Relaxed structures: amorphous SiO2/HfO2 with an oxide layer of 50% Ca and 50% Ge

Each slab has the added oxide between SiO2 below and HfO2 above. Learned potentials melted, quenched and relaxed it. DFT then relaxed only its middle, for up to 12 steps.

A slab (Ca4Ge4Hf24O108Si24), relaxed in r2SCAN:
164
Lattice="10.5 0 0 0 10.5 0 0 0 29" pbc="T T F"
O 0.847 8.879 5.177
O 0.932 1.259 5.393
O 0.265 6.257 5.504
O 2.784 7.264 5.519
Si 1.23 7.497 5.947
Si 0.783 10.255 6.028
O 1.045 3.868 6.098
O 5.348 8.243 6.129
O 8.918 4.305 6.166
O 4.71 5.647 6.257
Si 10.377 4.962 6.411
Si 4.135 7.156 6.376
Si 1.398 2.364 6.521
O 9.794 10.191 6.624
O 8.168 1.87 6.747
O 2.973 2.084 6.823
O 4.761 0.127 6.913
O 6.418 3.913 6.944
O 2.071 10.156 7.046
Si 7.937 3.423 7.121
O 7.31 9.97 7.129
Si 5.804 9.42 7.197
Si 8.584 0.428 7.371
Si 3.33 0.616 7.453
Si 5.347 4.935 7.572
O 1.03 7.616 7.576
O 0.608 2.029 7.902
O 3.703 7.353 7.935
O 10.328 5.417 7.973
O 4.253 4.157 8.482
O 5.888 6.121 8.595
O 8.192 3.64 8.694
Si 0.256 6.779 8.742
O 5.713 8.797 8.701
O 9.165 0.664 8.893
Si 4.938 7.411 8.991
O 3.46 0.611 9.06
Si 0.048 1.469 9.293
O 9.312 7.503 9.252
O 10.39 2.863 10.059
Si 8.955 3.557 10.12
Si 4.402 3.679 10.104
O 0.988 6.425 10.143
O 1.174 0.728 10.194
Si 2.752 1.14 10.386
O 4.138 7.698 10.399
O 3.075 2.755 10.492
O 5.62 2.735 10.617
Si 8.416 7.58 10.64
O 9.267 5.032 10.664
O 7.049 6.666 10.805
O 4.703 5.096 10.918
O 7.874 9.086 10.919
O 8.233 2.574 11.147
Si 10.449 5.929 11.316
O 3.381 0.158 11.514
Ge 3.783 8.936 11.603
O 6.625 0.776 11.718
Si 6.071 5.638 11.658
Si 6.766 2.491 11.822
O 9.507 7.18 11.826
Si 6.884 9.767 12.014
O 6.877 4.339 12.147
O 5.437 8.984 12.251
O 0.683 5.113 12.449
O 2.679 8.377 12.784
O 5.807 6.421 13.075
O 6.827 2.384 13.492
O 7.391 9.196 13.512
Si 0.998 4.984 14.04
Ge 6.104 7.922 13.963
Ca 7.968 4.971 14.164
O 1.162 3.425 14.416
O 2.16 6.052 14.377
Hf 2.466 8.071 14.752
O 10.126 5.495 14.854
O 4.692 8.4 14.871
Si 7.374 2.182 14.998
O 8.937 2.665 15.06
O 7.301 7.152 15.104
O 0.486 8.199 15.199
Ca 9.073 9.639 15.203
O 7.024 0.787 15.669
O 6.72 3.581 15.687
O 0.143 0.612 15.897
O 4.088 4.614 15.902
O 2.604 9.975 15.892
Hf 0.211 2.736 16.07
Ca 4.945 10.222 16.26
Hf 0.231 6.631 16.519
O 2.392 7.12 16.64
O 1.323 4.646 16.74
Si 1.451 0.176 16.79
Ge 5.476 4.052 16.79
Ge 2.897 5.446 16.875
Hf 7.491 7.277 17.117
O 1.76 1.727 17.342
O 8.987 5.859 17.332
O 9.201 8.482 17.285
O 6.326 8.857 17.426
O 6.13 5.572 17.482
O 5.075 2.692 17.802
O 9.865 2.712 17.962
O 1.086 9.756 18.153
O 3.628 5.704 18.496
O 4.131 9.685 18.462
O 0.683 6.249 18.565
O 7.535 7.154 19.192
Hf 9.571 9.451 19.166
O 7.805 10.315 19.202
Hf 0.843 2.395 19.29
Hf 5.994 9.4 19.33
Hf 9.246 5.843 19.421
O 2.434 3.646 19.485
Hf 5.969 5.777 19.514
Ca 7.973 2.276 19.581
Hf 4.036 2.394 19.563
O 7.64 4.59 19.618
Hf 2.636 9.539 19.658
O 2.455 1.065 19.849
Hf 2.099 5.793 19.839
O 10.266 0.747 20.024
O 5.328 0.792 20.081
O 5.077 4.075 20.147
O 0.003 4.256 20.124
O 5.248 7.66 20.116
O 9.945 7.759 20.11
O 2.263 7.706 20.19
O 8.975 2.449 21.702
O 3.728 2.451 21.706
O 3.723 5.943 21.708
O 8.972 5.943 21.709
O 3.726 9.442 21.709
O 8.975 9.44 21.707
O 1.001 2.446 21.902
O 6.252 2.444 21.898
O 0.998 5.945 21.911
O 6.25 5.943 21.905
O 1.001 9.442 21.905
O 6.251 9.443 21.902
Hf 5.139 0.694 22.191
Hf 10.389 0.694 22.189
Hf 5.135 4.193 22.19
Hf 10.385 4.194 22.195
Hf 5.136 7.692 22.192
Hf 10.386 7.694 22.198
Hf 2.473 2.445 23.29
Hf 7.723 2.445 23.286
Hf 2.472 5.943 23.294
Hf 7.721 5.942 23.293
Hf 2.472 9.442 23.293
Hf 7.721 9.442 23.29
O 1.326 0.695 23.716
O 3.766 0.696 23.661
O 6.575 0.696 23.715
O 9.014 0.696 23.656
O 1.323 4.192 23.721
O 3.764 4.193 23.664
O 6.573 4.192 23.715
O 9.014 4.193 23.666
O 1.323 7.696 23.725
O 3.763 7.693 23.663
O 6.573 7.694 23.718
O 9.013 7.694 23.668
